NaBVO4 (I-4)

This crystal was built from NaBTiO4 (I-4; itself a constructed crystal) by replacing Ti by V.

How was it computed?
We optimised the atoms and lattice with plane-wave HSE06 in our DFT code, keeping the symmetry. We then ran LDA+U (VASP; U = 4.2 eV on Ti d, U = 3.25 eV on V d) on the result. For comparison we relaxed it with r2SCAN (our DFT code).

Computing times, on virtual CPUs of a shared AMD EPYC server
Method | k-points | One run
HSE06 (our DFT code) | 5×5×5 | 68 s on 2 CPUs
r2SCAN (our DFT code) | 10×10×10 | 2.1 min on 1 CPU
LDA+U (VASP) | 10×10×10 | not given
TPSS (VASP) | 10×10×10 | not given
HISS (our DFT code) | 3×3×3 | 47 s on 1 CPU
One run is the wall time to compute the 7-atom cell from scratch, at fixed geometry with those k-points, plus any analysis of its bands, orbitals and charges, which differs between methods. Semilocal runs correct the energies, forces and stresses of HSE06 (our DFT code) and HISS (our DFT code) for a coarse k-mesh, and a single run's time leaves them out.

Bulk NaBVO4 was computed with parallel spins. At its relaxed geometry under PBEsol, the lower of two antiparallel starts ends within 15 meV per magnetic atom, so the true order is left open.

Where are the atoms?
The crystal is tetragonal (I-4). Its primitive cell in JSON:
{"lattice_angstrom": [[-2.4084, 2.4084, 3.6741], [2.4084, -2.4084, 3.6741], [2.4084, 2.4084, -3.6741]], "species": ["B", "O", "O", "O", "O", "Na", "V"], "fractional": [[0.25, 0.75, 0.5], [0.2412, 0.6391, 0.1568], [0.3609, 0.5177, 0.6022], [0.4823, 0.0844, 0.8432], [0.9156, 0.7588, 0.3978], [0.0, 0.0, 0.0], [0.5, 0.5, 0.0]]}

What does the calculation predict?
Method | Band gap (eV) | Formation energy (eV/atom) | Spin moment per atom (μB) | Volume per atom (Å³)
HSE06 | 2.77 | −2.430 | 0.14 | 12.18
r2SCAN | 0.60 | −2.459 | 0.14 | 12.14
LDA+U | 1.45 | n/a | 0.14 | n/a

The hybrid HISS in our DFT code disagrees on the band gap, giving 4.06 eV. PBEsol+DMFT in the program w2dynamics has no result, as its self-consistent loop didn't settle.

What is known of its stability?
At 0 K, HSE06 finds no imaginary vibration at the zone centre.